Relaxed structures: Im-3m V(110) on Fm-3m Ca(100)

12 cells of V(110) on 5 of Ca(100), with [001] along [01-3]; the film is strained by +4.2% and −1.7% in the plane and −2.3% along its normal. The learned potential PET-MAD placed the film on the substrate, for up to three pairs of terminations. DFT then relaxed up to 6 Å on each side of the interface, with the rest of the substrate held and the rest of the film rigid, and the same atoms of each slab alone.

The interface (Ca25V72), relaxed in r2SCAN+rVV10:
97
Lattice="3.928 7.8559 0 -7.8559 3.928 0 0 0 38.4" pbc="T T F"
Ca -3.929 3.919 7.248
Ca -0.001 3.919 7.248
Ca -3.929 7.847 7.248
Ca -0.001 7.847 7.248
Ca -3.929 11.775 7.248
Ca -1.967 1.96 9.932
Ca -5.895 5.888 9.932
Ca -1.967 5.888 9.932
Ca 1.961 5.888 9.932
Ca -1.967 9.816 9.932
Ca 0 0 12.692
Ca -3.928 3.928 12.692
Ca 0 3.928 12.692
Ca -3.928 7.856 12.692
Ca 0 7.856 12.692
Ca -1.951 1.976 15.411
Ca -5.885 5.898 15.416
Ca -1.962 5.893 15.441
Ca 1.963 5.889 15.414
Ca -1.972 9.813 15.411
Ca -7.851 3.934 18.289
Ca -3.95 3.888 18.313
Ca 0.032 7.899 18.306
Ca 0.028 3.945 18.358
Ca -3.941 7.852 18.36
V -1.963 3.462 21.03
V -5.83 5.452 20.956
V -3.225 5.763 21.021
V -0.648 6.077 21.026
V 1.963 6.392 20.958
V -1.9 8.381 21.027
V -0.577 1.194 21.084
V -4.621 3.134 21.141
V 0.762 8.709 21.128
V -3.282 10.645 21.085
V 0.691 3.796 21.194
V -4.551 8.05 21.198
V -2.581 2.164 23.044
V -6.507 4.128 23.031
V -3.894 4.458 23.039
V -1.29 4.782 23.028
V -2.573 7.066 23.028
V 0.034 7.389 23.037
V 2.647 7.719 23.029
V -1.279 9.68 23.046
V 0.03 2.477 23.064
V 1.343 5.121 23.057
V -5.207 6.727 23.058
V -3.891 9.37 23.064
V -0.612 1.178 25.087
V -4.558 3.147 25.096
V -1.938 3.473 25.1
V 0.685 3.797 25.105
V -5.851 5.435 25.093
V -3.236 5.761 25.078
V -0.624 6.09 25.077
V 1.991 6.416 25.092
V -4.544 8.053 25.104
V -1.92 8.377 25.099
V 0.7 8.704 25.095
V -3.247 10.672 25.089
V -2.585 2.157 27.099
V 0.034 2.484 27.099
V -6.513 4.121 27.099
V -3.894 4.448 27.099
V -1.276 4.775 27.099
V 1.343 5.103 27.099
V -5.204 6.739 27.099
V -2.585 7.067 27.099
V 0.034 7.394 27.099
V 2.652 7.721 27.099
V -3.894 9.358 27.099
V -1.276 9.685 27.099
V -0.62 1.167 29.191
V -4.547 3.131 29.191
V -1.929 3.458 29.191
V 0.69 3.786 29.191
V -5.857 5.423 29.191
V -3.238 5.75 29.191
V -0.619 6.077 29.191
V 1.999 6.404 29.191
V -4.547 8.041 29.191
V -1.929 8.368 29.191
V 0.69 8.696 29.191
V -3.238 10.66 29.191
V -2.582 2.147 31.113
V 0.037 2.474 31.113
V -6.51 4.111 31.113
V -3.891 4.438 31.113
V -1.272 4.765 31.113
V 1.346 5.093 31.113
V -5.2 6.729 31.113
V -2.582 7.057 31.113
V 0.037 7.384 31.113
V 2.656 7.711 31.113
V -3.891 9.348 31.113
V -1.272 9.675 31.113

The strained slab of Im-3m V(110) alone (V72), relaxed in r2SCAN+rVV10:
72
Lattice="3.928 7.8559 0 -7.8559 3.928 0 0 0 24" pbc="T T F"
V -0.623 1.178 7.045
V -4.551 3.142 7.045
V -1.932 3.47 7.045
V 0.687 3.797 7.045
V -5.86 5.434 7.045
V -3.241 5.761 7.045
V -0.623 6.088 7.045
V 1.996 6.416 7.045
V -4.551 8.052 7.045
V -1.932 8.38 7.045
V 0.687 8.707 7.045
V -3.241 10.671 7.045
V -2.586 2.162 8.982
V 0.033 2.489 8.982
V -6.514 4.126 8.982
V -3.895 4.453 8.982
V -1.277 4.781 8.982
V 1.342 5.108 8.982
V -5.205 6.745 8.982
V -2.586 7.072 8.982
V 0.033 7.399 8.982
V 2.651 7.727 8.982
V -3.895 9.363 8.982
V -1.277 9.691 8.982
V -0.621 1.181 11.039
V -4.549 3.146 11.039
V -1.931 3.473 11.039
V 0.688 3.8 11.039
V -5.859 5.437 11.039
V -3.24 5.764 11.039
V -0.621 6.091 11.039
V 1.997 6.419 11.039
V -4.549 8.055 11.039
V -1.931 8.383 11.039
V 0.688 8.71 11.039
V -3.24 10.674 11.039
V -2.586 2.162 13.018
V 0.032 2.489 13.018
V -6.514 4.126 13.018
V -3.896 4.453 13.018
V -1.277 4.78 13.018
V 1.342 5.108 13.018
V -5.205 6.744 13.018
V -2.586 7.072 13.018
V 0.032 7.399 13.018
V 2.651 7.726 13.018
V -3.896 9.363 13.018
V -1.277 9.69 13.018
V -0.621 1.172 15.11
V -4.549 3.136 15.11
V -1.93 3.464 15.11
V 0.689 3.791 15.11
V -5.858 5.428 15.11
V -3.239 5.755 15.11
V -0.621 6.082 15.11
V 1.998 6.41 15.11
V -4.549 8.046 15.11
V -1.93 8.374 15.11
V 0.689 8.701 15.11
V -3.239 10.665 15.11
V -2.583 2.152 17.032
V 0.036 2.479 17.032
V -6.511 4.116 17.032
V -3.892 4.443 17.032
V -1.274 4.771 17.032
V 1.345 5.098 17.032
V -5.202 6.734 17.032
V -2.583 7.062 17.032
V 0.036 7.389 17.032
V 2.654 7.716 17.032
V -3.892 9.353 17.032
V -1.274 9.68 17.032
